Relaxed structures: I41/amd Sn(100) on Pnma BiCuS2(001)

4 cells of Sn(100) on 3 of BiCuS2(001), with [001] along [100]; the film is strained by +0.0% and −3.0% in the plane and +1.1% along its normal. The learned potential PET-MAD placed the film on the substrate, for up to three pairs of terminations. DFT then relaxed up to 6 Å on each side of the interface, with the rest of the substrate held and the rest of the film rigid, and the same atoms of each slab alone.

The interface (Bi24Cu24S48Sn32), relaxed in r2SCAN+rVV10:
128
Lattice="0 6.1787 0 -11.6752 0 0 0 0 51.2" pbc="T T F"
S -8.757 5.334 6.5
S -4.865 5.334 6.5
S -0.973 5.334 6.5
Cu -8.754 1.258 7.195
Cu -4.863 1.258 7.195
Cu -0.971 1.258 7.195
S -10.7 2.244 7.676
S -6.808 2.244 7.676
S -2.916 2.244 7.676
Bi -10.703 4.765 8.199
Bi -6.811 4.765 8.199
Bi -2.92 4.765 8.199
Bi -8.76 1.469 10.176
Bi -4.868 1.469 10.176
Bi -0.976 1.469 10.176
S -8.757 3.982 10.653
S -4.865 3.982 10.653
S -0.973 3.982 10.653
Cu -10.702 4.657 11.714
Cu -6.811 4.657 11.714
Cu -2.919 4.657 11.714
S -10.702 0.754 11.829
S -6.811 0.754 11.829
S -2.919 0.754 11.829
S -10.702 3.844 13.845
S -6.811 3.844 13.845
S -2.919 3.844 13.845
Cu -10.702 1.568 13.96
Cu -6.811 1.568 13.96
Cu -2.919 1.568 13.96
S -8.756 0.854 15.011
S -4.865 0.854 15.011
S -0.973 0.854 15.011
Bi -8.756 4.52 15.543
Bi -4.865 4.52 15.543
Bi -0.973 4.52 15.543
Bi -10.702 1.659 17.323
Bi -6.811 1.659 17.323
Bi -2.919 1.659 17.323
S -10.702 5.324 17.855
S -6.811 5.324 17.855
S -2.919 5.324 17.855
Cu -8.756 4.611 18.906
Cu -4.865 4.611 18.906
Cu -0.973 4.611 18.906
S -8.756 2.335 19.021
S -4.865 2.335 19.021
S -0.973 2.335 19.021
S -8.756 5.424 21.038
S -4.865 5.424 21.038
S -0.973 5.424 21.038
Cu -8.756 1.521 21.152
Cu -4.865 1.521 21.152
Cu -0.973 1.521 21.152
S -10.702 2.235 22.203
S -6.811 2.235 22.203
S -2.919 2.235 22.203
Bi -10.702 4.748 22.735
Bi -6.811 4.748 22.735
Bi -2.919 4.748 22.735
Bi -8.756 1.431 24.515
Bi -4.865 1.431 24.515
Bi -0.973 1.431 24.515
S -8.756 3.944 25.047
S -4.865 3.944 25.047
S -0.973 3.944 25.047
Cu -10.702 4.657 26.098
Cu -6.811 4.657 26.098
Cu -2.919 4.657 26.098
S -10.702 0.754 26.213
S -6.811 0.754 26.213
S -2.919 0.754 26.213
S -10.702 3.844 28.23
S -6.811 3.844 28.23
S -2.919 3.844 28.23
Cu -10.702 1.568 28.345
Cu -6.811 1.568 28.345
Cu -2.919 1.568 28.345
S -0.971 0.848 29.362
S -8.754 0.85 29.382
S -4.867 0.854 29.368
Bi -4.869 4.532 29.917
Bi -0.97 4.525 29.92
Bi -8.755 4.523 29.953
Bi -2.905 1.749 31.602
Bi -10.685 1.711 31.653
Bi -6.836 1.732 31.656
S -2.894 5.441 32.297
S -10.646 5.397 32.375
S -6.895 5.422 32.373
Cu -4.875 4.729 33.136
Cu -0.962 4.656 33.218
S -8.763 2.412 33.347
S -0.982 2.394 33.326
S -4.844 2.461 33.307
Cu -8.772 4.713 33.604
Sn -4.458 5.143 35.825
Sn -10.31 4.963 35.934
Sn -7.347 4.826 36.001
Sn -1.562 4.84 35.977
Sn -1.537 1.745 36.109
Sn -4.463 1.951 36.053
Sn -7.379 1.729 36.17
Sn -10.293 1.85 36.161
Sn -4.45 6.165 38.718
Sn -10.282 0.065 38.796
Sn -7.38 3.607 38.827
Sn -1.549 3.615 38.803
Sn -7.356 0.501 38.917
Sn -1.54 0.499 38.911
Sn -4.462 3.118 38.914
Sn -10.303 3.186 38.884
Sn -7.374 1.502 41.809
Sn -1.536 1.502 41.809
Sn -10.289 2.204 41.806
Sn -4.451 2.204 41.806
Sn -7.374 4.592 41.809
Sn -1.536 4.592 41.809
Sn -10.289 5.293 41.806
Sn -4.451 5.293 41.806
Sn -7.383 0.706 44.715
Sn -1.546 0.706 44.715
Sn -10.302 3.017 44.706
Sn -4.464 3.017 44.706
Sn -7.383 3.795 44.715
Sn -1.546 3.795 44.715
Sn -10.302 6.106 44.706
Sn -4.464 6.106 44.706

The strained slab of I41/amd Sn(100) alone (Sn32), relaxed in r2SCAN+rVV10:
32
Lattice="0 6.1787 0 -11.6752 0 0 0 0 22.4" pbc="T T F"
Sn -10.291 1.877 6.911
Sn -4.453 1.878 6.91
Sn -10.291 4.966 6.911
Sn -4.453 4.967 6.91
Sn -7.372 1.919 6.967
Sn -1.534 1.92 6.967
Sn -7.372 5.009 6.966
Sn -1.534 5.009 6.967
Sn -10.288 0.119 9.671
Sn -4.45 0.118 9.671
Sn -7.368 0.513 9.708
Sn -1.531 0.513 9.709
Sn -10.288 3.208 9.671
Sn -4.45 3.207 9.67
Sn -7.368 3.602 9.708
Sn -1.531 3.603 9.708
Sn -7.37 1.518 12.661
Sn -1.532 1.518 12.661
Sn -10.284 2.22 12.658
Sn -4.447 2.22 12.658
Sn -7.37 4.607 12.661
Sn -1.532 4.607 12.661
Sn -10.284 5.309 12.658
Sn -4.447 5.309 12.658
Sn -7.379 0.722 15.567
Sn -1.541 0.722 15.567
Sn -10.298 3.032 15.558
Sn -4.46 3.032 15.558
Sn -7.379 3.811 15.567
Sn -1.541 3.811 15.567
Sn -10.298 6.122 15.558
Sn -4.46 6.122 15.558
